Relaxed point defects in Lu2O3 (Ia-3)

Each is one defect in a periodic cell, named by the atoms that it adds and removes. Nearby atoms may have rearranged, and its site needn't be the most stable one. Unless it was free, the lattice is the bulk crystal's, which may come from another functional.

O in place of one Lu atom (Lu31O49, charge -2, atomic moments summing to 0.9 μB), loosely relaxed in r2SCAN:
80
Lattice="0 0 -10.3588 0 10.3588 0 10.3588 0 0" pbc="T T T"
Lu 7.747 7.412 -10.352
Lu 0.036 -0.001 -10.326
Lu 5.16 5.187 -10.339
Lu 2.612 8.147 -10.3
Lu 5.158 10.312 -10.305
O 3.916 1.494 -9.633
O 6.635 3.812 -9.374
O 1.47 6.504 -9.367
O 8.861 9.001 -9.348
O 4.318 8.703 -9.154
O 9.319 1.472 -9.028
O 0.977 3.734 -9.039
O 6.22 6.6 -8.997
O 1.262 9.246 -8.952
O 6.553 0.977 -8.881
O 3.81 4.187 -8.891
O 9.022 6.163 -8.912
Lu 5.124 2.512 -8.147
Lu 10.358 7.748 -8.115
O 1.776 0.941 -7.95
Lu 2.23 5.168 -7.783
Lu 7.411 5.16 -7.788
Lu 8.122 10.344 -7.777
Lu 0.008 2.579 -7.475
Lu 5.123 7.823 -7.415
O 9.039 4.156 -6.678
O 3.817 6.142 -6.657
O 6.558 9.354 -6.656
O 1.359 0.96 -6.592
O 6.228 3.728 -6.555
O 0.995 6.614 -6.526
O 9.357 8.868 -6.514
O 4.302 1.65 -6.385
O 8.927 1.329 -6.195
O 1.475 3.781 -6.208
O 6.643 6.515 -6.19
O 3.874 8.869 -5.97
Lu 5.149 0.016 -5.246
Lu 2.686 2.257 -5.168
Lu 7.761 2.915 -5.209
Lu 0.007 5.15 -5.189
Lu 5.18 5.158 -5.212
Lu 2.611 7.409 -5.186
Lu 7.735 8.095 -5.186
Lu 10.309 10.29 -5.122
O 6.683 1.343 -4.163
O 3.715 3.836 -4.158
O 8.889 6.502 -4.186
O 1.445 8.984 -4.171
O 1.003 1.446 -3.891
O 9.342 3.691 -3.852
O 4.18 6.606 -3.827
O 6.208 8.882 -3.832
O 3.84 1.01 -3.677
O 6.529 4.158 -3.729
O 1.332 6.159 -3.703
O 9.012 9.323 -3.707
Lu 5.197 2.569 -2.919
Lu 0.005 7.742 -2.928
Lu 2.945 5.18 -2.58
Lu 8.102 5.165 -2.601
Lu 2.244 10.341 -2.594
Lu 7.412 10.343 -2.585
Lu 10.354 2.565 -2.266
Lu 5.171 7.77 -2.253
O 9.024 0.989 -1.483
O 1.328 4.16 -1.506
O 6.515 6.166 -1.475
O 3.823 9.34 -1.498
O 6.218 1.443 -1.367
O 4.179 3.737 -1.369
O 9.33 6.637 -1.358
O 0.995 8.895 -1.369
O 1.456 1.345 -1.041
O 8.886 3.816 -1.031
O 3.694 6.522 -1.013
O 6.666 8.981 -1.039
Lu 7.745 2.225 -0.013
Lu 2.604 2.924 -0.011
Lu 0.003 5.178 -0.024

O in place of one Lu atom (Lu31O49, charge -4, atomic moments summing to 0.9 μB), loosely relaxed in r2SCAN:
80
Lattice="0 0 -10.3588 0 10.3588 0 10.3588 0 0" pbc="T T T"
Lu 7.893 2.225 -10.354
Lu 7.79 7.4 -10.353
Lu 2.523 8.077 -10.327
Lu 10.232 4.95 -10.222
O 6.461 3.729 -9.497
O 3.732 1.297 -9.356
O 1.421 6.41 -9.37
O 8.723 8.886 -9.198
O 9.38 1.309 -9.001
O 1.203 3.602 -8.977
O 6.202 6.548 -9.026
O 4.261 8.845 -9.021
O 6.54 0.973 -8.886
O 8.958 3.58 -8.933
O 3.86 4.177 -8.881
O 8.988 6.199 -8.884
O 1.487 9.115 -8.715
Lu 5.169 2.545 -8.159
Lu 10.33 7.778 -8.149
Lu 7.511 4.955 -7.91
Lu 2.247 5.145 -7.795
Lu 2.931 10.302 -7.791
Lu 8.127 10.307 -7.796
Lu 10.288 2.634 -7.482
Lu 5.236 7.704 -7.444
O 1.352 0.977 -6.674
O 3.851 6.151 -6.665
O 6.204 3.632 -6.552
O 6.532 9.305 -6.641
O 4.182 1.436 -6.524
O 8.982 4.218 -6.457
O 1.007 6.611 -6.534
O 9.357 8.854 -6.491
O 8.888 1.34 -6.182
O 1.46 3.811 -6.187
O 6.669 6.455 -6.197
O 3.745 8.961 -6.198
Lu 2.566 2.192 -5.21
Lu 5.198 5.133 -5.216
Lu 0.02 5.158 -5.152
Lu 2.58 7.393 -5.211
Lu 7.779 8.06 -5.192
Lu 0.001 10.333 -5.208
Lu 5.182 10.318 -5.193
Lu 7.801 2.912 -5.138
O 1.448 8.974 -4.256
O 6.628 1.305 -4.185
O 3.688 3.802 -4.194
O 8.899 6.497 -4.176
O 0.994 1.423 -3.899
O 4.178 6.609 -3.859
O 6.176 8.833 -3.862
O 9.396 3.687 -3.832
O 3.825 0.949 -3.747
O 6.51 4.129 -3.722
O 1.363 6.182 -3.712
O 9.006 9.309 -3.717
Lu 5.153 2.533 -2.945
Lu 0.005 7.743 -2.896
Lu 2.908 5.162 -2.574
Lu 8.118 5.161 -2.606
Lu 2.229 10.282 -2.554
Lu 7.443 10.352 -2.576
Lu 5.17 7.746 -2.252
Lu 0.042 2.505 -2.245
O 8.911 1.142 -1.649
O 6.503 6.162 -1.505
O 1.197 8.688 -1.468
O 3.883 9.338 -1.467
O 6.125 1.424 -1.365
O 4.173 3.712 -1.393
O 1.331 4.192 -1.422
O 9.332 6.585 -1.333
O 1.674 1.429 -1.222
O 8.864 3.808 -1.171
O 3.696 6.513 -1.029
O 6.661 8.971 -1.035
Lu 2.619 2.877 -0.049
Lu 5.151 5.162 -0.024
Lu 5.212 10.322 -0.005

Lu in place of one O atom (Lu33O47, charge +1, atomic moments summing to 1.4 μB), loosely relaxed in r2SCAN:
80
Lattice="0 0 -10.3588 0 10.3588 0 10.3588 0 0" pbc="T T T"
Lu 0.007 5.225 -10.356
Lu 7.741 7.434 -10.356
O 3.715 1.351 -9.367
O 6.63 3.837 -9.361
O 8.874 9.007 -9.353
O 1.485 6.544 -9.339
O 9.312 1.429 -9.032
O 1.039 3.761 -9.027
O 6.182 6.639 -9.012
O 4.168 8.902 -9.016
O 6.533 0.997 -8.901
O 3.822 4.181 -8.889
O 9.01 6.175 -8.875
O 1.33 9.374 -8.866
Lu 5.188 2.586 -8.169
Lu 10.352 7.764 -8.168
Lu 2.939 0.006 -7.779
Lu 2.259 5.2 -7.76
Lu 7.422 5.169 -7.795
Lu 8.092 10.337 -7.757
Lu 10.355 2.585 -7.644
Lu 5.173 7.768 -7.446
O 1.363 1.113 -6.578
O 4.312 1.366 -6.602
O 9.031 4.084 -6.629
O 3.846 6.183 -6.639
O 9.262 8.773 -6.588
O 6.51 9.326 -6.65
O 6.132 3.727 -6.548
O 1.02 6.71 -6.541
O 6.669 6.507 -6.217
O 3.689 9 -6.196
O 8.947 1.292 -6.112
O 1.467 3.867 -6.092
Lu 2.928 2.326 -5.27
Lu 0.084 9.995 -5.275
Lu 7.599 2.936 -5.213
Lu 5.212 5.24 -5.161
Lu 10.29 5.384 -5.241
Lu 2.63 7.409 -5.166
Lu 7.725 8.083 -5.172
Lu 5.186 10.295 -5.167
Lu 0.126 2.451 -4.93
O 6.631 1.326 -4.185
O 3.828 3.877 -4.167
O 8.848 6.527 -4.134
O 1.541 8.976 -4.11
O 9.301 3.761 -3.788
O 4.174 6.657 -3.826
O 6.195 8.87 -3.825
O 3.871 1.022 -3.734
O 6.546 4.164 -3.715
O 1.319 6.185 -3.736
O 9.038 9.255 -3.748
Lu 5.204 2.587 -2.901
Lu 0.014 7.751 -2.875
Lu 2.253 0.063 -2.607
Lu 2.908 5.147 -2.61
Lu 7.483 10.355 -2.619
Lu 8.091 5.189 -2.55
Lu 5.164 7.783 -2.236
Lu 10.347 2.612 -2.04
O 6.5 6.196 -1.463
O 3.823 9.38 -1.479
O 8.985 0.988 -1.403
O 6.198 1.452 -1.356
O 1.357 4.232 -1.396
O 4.179 3.715 -1.346
O 9.334 6.666 -1.319
O 1.015 8.898 -1.334
O 1.458 1.353 -0.983
O 3.687 6.53 -1.022
O 6.653 9.017 -1.025
O 8.859 3.872 -0.944
Lu 7.737 2.232 -0.005
Lu 2.615 2.954 -0.011
Lu 5.156 5.198 -0.006
Lu 2.597 8.129 -0.01
Lu 10.343 10.322 -0.013
Lu 5.186 10.355 -0.017

Lu in place of one O atom (Lu33O47, charge +3), loosely relaxed in r2SCAN:
80
Lattice="0 0 -10.3588 0 10.3588 0 10.3588 0 0" pbc="T T T"
Lu 7.741 7.426 -10.352
Lu 2.612 8.123 -10.353
O 3.712 1.347 -9.358
O 6.642 3.833 -9.365
O 1.497 6.543 -9.333
O 8.868 9.005 -9.339
O 9.294 1.422 -9.044
O 1.062 3.765 -9.048
O 6.188 6.64 -9.006
O 4.162 8.907 -9.001
O 6.537 0.993 -8.896
O 3.825 4.18 -8.886
O 9.027 6.156 -8.878
O 1.319 9.395 -8.855
Lu 5.193 2.592 -8.18
Lu 10.355 7.756 -8.182
Lu 2.943 -0.001 -7.787
Lu 2.278 5.218 -7.769
Lu 7.418 5.176 -7.797
Lu 8.08 10.321 -7.773
Lu 10.327 2.626 -7.74
Lu 5.177 7.767 -7.443
O 4.301 1.408 -6.578
O 6.109 3.736 -6.551
O 9.034 4.055 -6.634
O 3.846 6.191 -6.632
O 9.288 8.765 -6.567
O 6.518 9.333 -6.638
O 1.339 1.135 -6.52
O 1.034 6.73 -6.544
O 6.672 6.509 -6.206
O 3.685 9.017 -6.193
O 8.983 1.308 -6.052
O 1.413 3.852 -6.068
Lu 2.94 2.287 -5.262
Lu 10.285 5.453 -5.26
Lu 0.064 9.977 -5.295
Lu 7.539 2.931 -5.22
Lu 5.203 5.25 -5.157
Lu 2.647 7.418 -5.158
Lu 7.707 8.085 -5.159
Lu 5.186 10.281 -5.161
Lu 0.118 2.475 -5.056
O 6.613 1.323 -4.183
O 3.79 3.87 -4.175
O 8.839 6.526 -4.122
O 1.529 8.994 -4.117
O 9.371 3.677 -3.806
O 4.178 6.661 -3.815
O 6.19 8.872 -3.814
O 9.053 9.31 -3.755
O 3.822 1.031 -3.736
O 6.556 4.154 -3.717
O 1.309 6.19 -3.741
Lu 5.194 2.592 -2.893
Lu 0.007 7.759 -2.869
Lu 2.267 0.014 -2.565
Lu 2.923 5.183 -2.597
Lu 7.452 10.345 -2.604
Lu 8.094 5.18 -2.542
Lu 5.176 7.772 -2.219
Lu 10.353 2.607 -2.003
O 6.518 6.181 -1.464
O 3.827 9.374 -1.472
O 8.996 0.996 -1.439
O 6.182 1.443 -1.36
O 4.183 3.729 -1.354
O 1.361 4.201 -1.432
O 9.336 6.662 -1.325
O 1.024 8.887 -1.327
O 1.458 1.346 -0.988
O 8.895 3.85 -0.951
O 3.694 6.534 -1.011
O 6.658 9.013 -1.014
Lu 7.709 2.229 -0.022
Lu 2.648 2.95 -0.021
Lu 5.165 5.202 -0.001
Lu 0.029 5.253 -0.019
Lu 5.189 10.343 -0.003
Lu 10.335 10.3 -0.023

Lu in place of one O atom (Lu33O47, charge +5), loosely relaxed in r2SCAN:
80
Lattice="0 0 -10.3588 0 10.3588 0 10.3588 0 0" pbc="T T T"
Lu 5.206 10.329 -10.35
Lu 5.169 5.197 -10.347
Lu 7.744 7.416 -10.34
Lu 2.636 8.11 -10.328
O 3.689 1.331 -9.382
O 6.652 3.831 -9.355
O 8.879 9.002 -9.364
O 1.516 6.562 -9.312
O 9.289 1.406 -9.078
O 1.074 3.758 -9.08
O 6.207 6.614 -8.98
O 4.167 8.902 -8.983
O 6.538 0.987 -8.911
O 3.813 4.167 -8.893
O 9.052 6.126 -8.838
O 1.292 9.463 -8.83
Lu 5.197 2.593 -8.221
Lu 0.002 7.764 -8.197
Lu 0.013 2.577 -7.825
Lu 2.298 5.232 -7.771
Lu 7.418 5.174 -7.794
Lu 2.971 10.328 -7.793
Lu 8.054 10.295 -7.797
Lu 5.18 7.748 -7.433
O 4.355 1.378 -6.635
O 3.846 6.184 -6.607
O 9.231 8.701 -6.604
O 6.497 9.334 -6.625
O 6.087 3.724 -6.546
O 9.121 3.908 -6.517
O 1.043 6.776 -6.533
O 1.379 1.139 -6.289
O 6.685 6.497 -6.2
O 3.682 9.005 -6.199
O 1.429 3.874 -6.084
O 8.99 1.234 -6.046
Lu 3.052 2.398 -5.428
Lu 0.017 9.896 -5.401
Lu 0.035 2.547 -5.181
Lu 7.468 2.875 -5.22
Lu 10.32 5.518 -5.247
Lu 5.15 10.253 -5.16
Lu 5.218 5.274 -5.131
Lu 2.656 7.445 -5.143
Lu 7.681 8.078 -5.149
O 6.526 1.309 -4.172
O 3.779 3.912 -4.159
O 8.837 6.526 -4.109
O 1.503 9.054 -4.115
O 3.64 1.124 -3.806
O 4.183 6.684 -3.804
O 6.181 8.875 -3.805
O 9.066 9.367 -3.781
O 9.455 3.603 -3.709
O 6.577 4.124 -3.71
O 1.306 6.227 -3.73
Lu 5.145 2.6 -2.888
Lu 10.353 7.788 -2.861
Lu 2.932 5.23 -2.581
Lu 7.421 10.347 -2.606
Lu 8.088 5.192 -2.53
Lu 2.362 10.264 -2.52
Lu 5.211 7.747 -2.209
Lu 10.257 2.715 -1.909
O 8.984 1.021 -1.475
O 3.875 9.342 -1.459
O 6.149 1.436 -1.366
O 4.177 3.751 -1.354
O 1.357 4.228 -1.445
O 6.531 6.163 -1.449
O 9.335 6.673 -1.319
O 1.052 8.861 -1.307
O 1.455 1.358 -1.173
O 3.714 6.543 -0.987
O 6.675 9.005 -1.006
O 8.889 3.885 -0.864
Lu 2.658 2.937 -0.059
Lu 10.328 10.29 -0.064
Lu 7.673 2.219 -0.026
Lu 0.057 5.303 -0.008

Lu in place of one O atom (Lu33O47, charge -1, atomic moments summing to 1.4 μB), loosely relaxed in r2SCAN:
80
Lattice="0 0 -10.3588 0 10.3588 0 10.3588 0 0" pbc="T T T"
Lu 7.743 7.457 -10.356
Lu 0.037 0.018 -10.311
Lu 7.721 2.242 -10.333
Lu 2.547 2.938 -10.276
Lu 0.005 5.256 -10.346
O 3.822 1.376 -9.461
O 6.609 3.856 -9.367
O 1.492 6.555 -9.344
O 8.89 9.024 -9.343
O 9.278 1.45 -9.005
O 0.944 3.867 -8.998
O 3.809 4.29 -9.009
O 6.176 6.651 -9.033
O 4.169 8.929 -9.031
O 6.533 1.008 -8.881
O 8.997 6.207 -8.879
O 1.347 9.332 -8.852
Lu 0.012 7.751 -8.161
Lu 5.102 2.664 -8.146
Lu 2.907 0.111 -7.836
Lu 7.439 5.154 -7.799
Lu 0.135 2.479 -7.656
Lu 2.294 5.117 -7.702
Lu 8.081 10.345 -7.75
Lu 5.15 7.785 -7.465
O 4.396 1.288 -6.633
O 6.2 3.716 -6.554
O 9.044 4.079 -6.649
O 3.842 6.226 -6.647
O 9.247 8.737 -6.571
O 6.51 9.301 -6.647
O 1.025 6.704 -6.534
O 1.385 1.006 -6.367
O 6.651 6.491 -6.233
O 3.661 9.007 -6.209
O 8.98 1.261 -6.131
O 1.384 3.881 -6.016
Lu 2.99 2.383 -5.387
Lu 10.267 5.385 -5.264
Lu 0.054 9.973 -5.254
Lu 7.659 2.912 -5.208
Lu 5.177 5.183 -5.214
Lu 2.63 7.416 -5.171
Lu 7.7 8.054 -5.171
Lu 5.166 10.275 -5.174
Lu 0.182 2.43 -4.902
O 6.634 1.31 -4.19
O 3.821 3.871 -4.134
O 8.834 6.514 -4.128
O 1.53 8.961 -4.094
O 3.857 1.023 -3.77
O 9.299 3.76 -3.795
O 4.175 6.64 -3.842
O 6.196 8.865 -3.825
O 6.531 4.149 -3.718
O 1.306 6.18 -3.73
O 9.013 9.204 -3.73
Lu 5.188 2.572 -2.904
Lu 0.016 7.747 -2.855
Lu 7.51 0.007 -2.621
Lu 2.251 0.08 -2.623
Lu 2.894 5.124 -2.602
Lu 8.077 5.178 -2.562
Lu 5.158 7.786 -2.256
Lu 10.337 2.615 -2.009
O 6.507 6.225 -1.491
O 3.833 9.387 -1.49
O 8.981 0.98 -1.353
O 6.22 1.458 -1.367
O 4.155 3.691 -1.353
O 1.337 4.233 -1.376
O 9.314 6.68 -1.322
O 1.015 8.912 -1.316
O 3.685 6.541 -1.054
O 1.47 1.363 -1.022
O 6.67 9.022 -1.047
O 8.83 3.889 -0.94
Lu 5.16 5.194 -0.056
Lu 5.218 0.006 -0.013
Lu 2.606 8.127 -0.006

Lu in place of one O atom (Lu33O47, charge -3), loosely relaxed in r2SCAN:
80
Lattice="0 0 -10.3588 0 10.3588 0 10.3588 0 0" pbc="T T T"
Lu 7.726 2.236 -10.306
Lu 0 5.229 -10.34
Lu 7.754 7.477 -10.349
Lu 0.136 0.087 -10.23
Lu 2.485 2.874 -10.223
O 3.869 1.379 -9.517
O 6.601 3.855 -9.359
O 1.476 6.538 -9.363
O 8.915 9.027 -9.315
O 3.793 4.345 -9.064
O 4.183 8.933 -9.056
O 9.213 1.444 -8.962
O 0.912 3.899 -8.961
O 6.171 6.669 -9.048
O 6.511 0.988 -8.878
O 8.983 6.203 -8.878
O 1.388 9.247 -8.828
Lu 5.023 2.686 -8.13
Lu 0.014 7.743 -8.145
Lu 2.893 0.17 -7.893
Lu 0.374 2.277 -7.801
Lu 7.43 5.153 -7.787
Lu 2.3 5.065 -7.684
Lu 8.062 10.343 -7.749
Lu 5.127 7.79 -7.473
O 4.413 1.259 -6.63
O 6.152 3.721 -6.557
O 3.835 6.224 -6.643
O 6.502 9.278 -6.645
O 8.936 4.21 -6.501
O 1.04 6.71 -6.536
O 9.252 8.748 -6.539
O 1.391 0.999 -6.292
O 8.953 1.28 -6.172
O 6.637 6.497 -6.233
O 3.667 8.987 -6.2
O 1.369 3.917 -5.974
Lu 2.964 2.426 -5.404
Lu 10.261 5.427 -5.254
Lu 7.598 2.914 -5.233
Lu 5.166 5.206 -5.207
Lu 2.615 7.432 -5.172
Lu 7.694 8.046 -5.162
Lu 10.34 10.034 -5.169
Lu 5.143 10.264 -5.178
Lu 0.058 2.504 -5.018
O 6.595 1.302 -4.213
O 3.843 3.868 -4.149
O 8.822 6.524 -4.095
O 1.502 8.986 -4.098
O 3.871 1.019 -3.774
O 9.341 3.794 -3.805
O 4.168 6.646 -3.843
O 6.209 8.869 -3.824
O 6.551 4.154 -3.73
O 1.311 6.214 -3.698
O 9.001 9.162 -3.696
Lu 5.183 2.563 -2.913
Lu 0.03 7.757 -2.815
Lu 2.285 0.072 -2.642
Lu 7.58 0.077 -2.644
Lu 2.863 5.068 -2.598
Lu 8.089 5.174 -2.557
Lu 5.179 7.786 -2.267
Lu 10.335 2.542 -2.098
O 6.53 6.23 -1.497
O 3.854 9.374 -1.511
O 6.248 1.463 -1.382
O 4.174 3.688 -1.378
O 9.014 0.97 -1.271
O 1.325 4.202 -1.349
O 9.317 6.669 -1.308
O 1.058 8.917 -1.301
O 1.496 1.356 -1.132
O 3.696 6.525 -1.078
O 6.706 9.03 -1.066
O 8.849 3.85 -0.969
Lu 5.162 5.178 -0.077
Lu 2.612 8.092 -0.002
Lu 5.249 10.354 -0.03

Lu in place of one O atom (Lu33O47, charge +2, atomic moments summing to 0.6 μB), loosely relaxed in r2SCAN:
80
Lattice="0 0 -10.3588 0 10.3588 0 10.3588 0 0" pbc="T T T"
Lu 7.742 7.429 -10.357
Lu 2.605 8.125 -10.356
O 3.712 1.349 -9.356
O 6.64 3.836 -9.368
O 1.488 6.545 -9.332
O 8.871 9.002 -9.348
O 9.307 1.424 -9.046
O 1.054 3.758 -9.036
O 6.184 6.641 -9.012
O 4.16 8.911 -9.004
O 6.535 0.997 -8.901
O 3.828 4.182 -8.889
O 9.019 6.167 -8.875
O 1.322 9.39 -8.854
Lu 5.19 2.588 -8.174
Lu 10.351 7.766 -8.167
Lu 2.933 0.011 -7.771
Lu 2.275 5.21 -7.766
Lu 7.419 5.174 -7.801
Lu 8.083 10.325 -7.764
Lu 10.336 2.602 -7.706
Lu 5.173 7.771 -7.446
O 4.295 1.402 -6.584
O 6.119 3.737 -6.554
O 9.037 4.068 -6.635
O 3.847 6.193 -6.632
O 9.26 8.769 -6.575
O 6.508 9.334 -6.641
O 1.337 1.131 -6.516
O 1.034 6.723 -6.543
O 6.672 6.511 -6.221
O 3.686 9.015 -6.195
O 8.956 1.308 -6.126
O 1.441 3.854 -6.111
Lu 10.299 5.424 -5.264
Lu 0.045 9.998 -5.264
Lu 2.937 2.335 -5.246
Lu 7.561 2.921 -5.232
Lu 5.217 5.255 -5.159
Lu 2.638 7.425 -5.16
Lu 7.712 8.078 -5.163
Lu 5.18 10.292 -5.163
Lu 0.111 2.486 -4.991
O 6.619 1.322 -4.188
O 3.834 3.885 -4.172
O 8.844 6.506 -4.136
O 1.529 8.997 -4.11
O 9.341 3.694 -3.794
O 4.173 6.66 -3.82
O 6.185 8.873 -3.821
O 3.841 1.032 -3.731
O 6.564 4.156 -3.723
O 1.316 6.189 -3.743
O 9.029 9.254 -3.74
Lu 5.207 2.591 -2.897
Lu 0.011 7.749 -2.872
Lu 2.265 0.034 -2.577
Lu 2.91 5.158 -2.607
Lu 7.471 10.35 -2.613
Lu 8.097 5.178 -2.545
Lu 5.169 7.776 -2.229
Lu 0.015 2.596 -2.019
O 6.512 6.185 -1.468
O 3.826 9.374 -1.471
O 8.993 0.986 -1.416
O 6.192 1.446 -1.359
O 4.184 3.721 -1.352
O 1.362 4.217 -1.397
O 9.335 6.657 -1.324
O 1.02 8.887 -1.329
O 1.461 1.344 -0.974
O 8.896 3.847 -0.957
O 3.689 6.53 -1.016
O 6.654 9.014 -1.02
Lu 7.725 2.228 -0.018
Lu 2.638 2.952 -0.012
Lu 0.019 5.239 -0.004
Lu 5.162 5.2 -0.007
Lu 5.187 10.349 -0.008
Lu 10.337 10.302 -0.018

Lu in place of one O atom (Lu33O47, charge +4, atomic moments summing to 0.5 μB), loosely relaxed in r2SCAN:
80
Lattice="0 0 -10.3588 0 10.3588 0 10.3588 0 0" pbc="T T T"
Lu 5.167 5.199 -10.353
Lu 5.197 10.339 -10.356
Lu 7.745 7.42 -10.347
Lu 2.618 8.119 -10.342
O 3.705 1.342 -9.368
O 6.65 3.832 -9.364
O 1.509 6.548 -9.324
O 8.873 9.004 -9.349
O 9.295 1.415 -9.053
O 1.066 3.761 -9.058
O 6.198 6.627 -8.994
O 4.165 8.904 -8.994
O 6.54 0.991 -8.904
O 3.819 4.177 -8.887
O 9.038 6.143 -8.866
O 1.314 9.418 -8.845
Lu 5.198 2.597 -8.201
Lu 0.002 7.755 -8.192
Lu 10.341 2.613 -7.767
Lu 2.281 5.222 -7.768
Lu 7.426 5.166 -7.79
Lu 2.957 10.347 -7.79
Lu 8.068 10.308 -7.789
Lu 5.178 7.756 -7.437
O 4.335 1.402 -6.605
O 9.062 3.996 -6.588
O 3.842 6.187 -6.621
O 9.262 8.729 -6.587
O 6.51 9.333 -6.632
O 6.102 3.729 -6.548
O 1.032 6.741 -6.538
O 1.359 1.134 -6.433
O 6.679 6.503 -6.204
O 3.684 9.015 -6.195
O 1.406 3.848 -6.06
O 8.997 1.282 -6.037
Lu 0.034 9.927 -5.358
Lu 3.004 2.333 -5.348
Lu 7.514 2.915 -5.211
Lu 10.293 5.47 -5.249
Lu 2.645 7.431 -5.153
Lu 7.694 8.082 -5.154
Lu 5.172 10.27 -5.159
Lu 0.099 2.485 -5.08
Lu 5.21 5.258 -5.148
O 6.577 1.319 -4.178
O 3.782 3.889 -4.172
O 8.836 6.529 -4.113
O 1.517 9.033 -4.12
O 3.734 1.071 -3.771
O 9.395 3.659 -3.772
O 4.179 6.671 -3.814
O 6.186 8.875 -3.811
O 9.059 9.342 -3.771
O 6.561 4.146 -3.709
O 1.306 6.209 -3.735
Lu 5.174 2.597 -2.892
Lu 0 7.772 -2.867
Lu 2.928 5.208 -2.59
Lu 7.438 10.347 -2.603
Lu 8.09 5.188 -2.534
Lu 2.308 10.318 -2.527
Lu 5.189 7.761 -2.217
Lu 10.308 2.659 -1.982
O 8.995 1.008 -1.458
O 6.521 6.176 -1.456
O 3.846 9.362 -1.467
O 6.17 1.442 -1.363
O 4.179 3.739 -1.356
O 1.359 4.208 -1.444
O 9.338 6.666 -1.322
O 1.033 8.875 -1.318
O 1.454 1.355 -1.06
O 3.704 6.541 -1
O 6.663 9.009 -1.011
O 8.9 3.859 -0.921
Lu 7.698 2.224 -0.023
Lu 2.65 2.946 -0.034
Lu 0.043 5.272 -0.016
Lu 10.336 10.3 -0.037

Lu in place of one O atom (Lu33O47, charge -2, atomic moments summing to 0.5 μB), loosely relaxed in r2SCAN:
80
Lattice="0 0 -10.3588 0 10.3588 0 10.3588 0 0" pbc="T T T"
Lu 0.007 5.258 -10.357
Lu 0.081 0.043 -10.25
Lu 7.72 2.24 -10.319
Lu 2.531 2.924 -10.248
O 3.842 1.377 -9.494
O 6.603 3.862 -9.371
O 1.488 6.548 -9.35
O 8.901 9.028 -9.325
O 9.248 1.461 -8.972
O 0.917 3.894 -8.994
O 3.805 4.322 -9.036
O 6.174 6.669 -9.048
O 4.17 8.948 -9.04
O 6.522 1.001 -8.88
O 8.993 6.211 -8.889
O 1.365 9.29 -8.815
Lu 5.058 2.684 -8.14
Lu 0.012 7.742 -8.141
Lu 2.886 0.164 -7.843
Lu 7.446 5.155 -7.804
Lu 0.231 2.433 -7.718
Lu 2.309 5.088 -7.687
Lu 8.069 10.344 -7.743
Lu 5.138 7.801 -7.477
O 3.831 6.259 -6.662
O 4.4 1.284 -6.629
O 6.214 3.706 -6.574
O 9.02 4.126 -6.608
O 9.229 8.738 -6.558
O 6.503 9.297 -6.644
O 1.032 6.69 -6.528
O 1.366 1.013 -6.267
O 6.639 6.487 -6.253
O 3.654 9.013 -6.205
O 8.974 1.274 -6.145
O 1.362 3.865 -6.01
Lu 2.998 2.438 -5.401
Lu 5.152 5.173 -5.255
Lu 10.272 5.382 -5.251
Lu 7.633 2.906 -5.236
Lu 2.624 7.433 -5.17
Lu 7.685 8.03 -5.168
Lu 0.002 9.971 -5.186
Lu 5.15 10.271 -5.173
Lu 0.134 2.424 -4.932
O 6.615 1.309 -4.214
O 3.856 3.872 -4.126
O 8.825 6.491 -4.124
O 1.522 8.98 -4.074
O 4.173 6.636 -3.858
O 3.866 1.026 -3.774
O 9.348 3.751 -3.812
O 6.199 8.868 -3.83
O 6.558 4.141 -3.748
O 1.311 6.197 -3.714
O 8.993 9.138 -3.706
Lu 5.193 2.569 -2.909
Lu 0.03 7.744 -2.826
Lu 2.255 0.11 -2.631
Lu 7.566 0.05 -2.644
Lu 2.875 5.083 -2.608
Lu 8.08 5.165 -2.565
Lu 5.16 7.789 -2.272
Lu 10.346 2.557 -2.038
O 6.515 6.224 -1.507
O 3.832 9.388 -1.505
O 6.241 1.462 -1.379
O 4.171 3.687 -1.356
O 1.336 4.223 -1.352
O 8.994 0.964 -1.281
O 9.303 6.67 -1.325
O 1.022 8.917 -1.291
O 3.682 6.538 -1.069
O 6.686 9.028 -1.067
O 1.476 1.361 -1.034
O 8.853 3.859 -0.966
Lu 5.16 5.197 -0.074
Lu 5.23 0.004 -0.029
Lu 7.747 7.474 -0.002
Lu 2.609 8.118 0
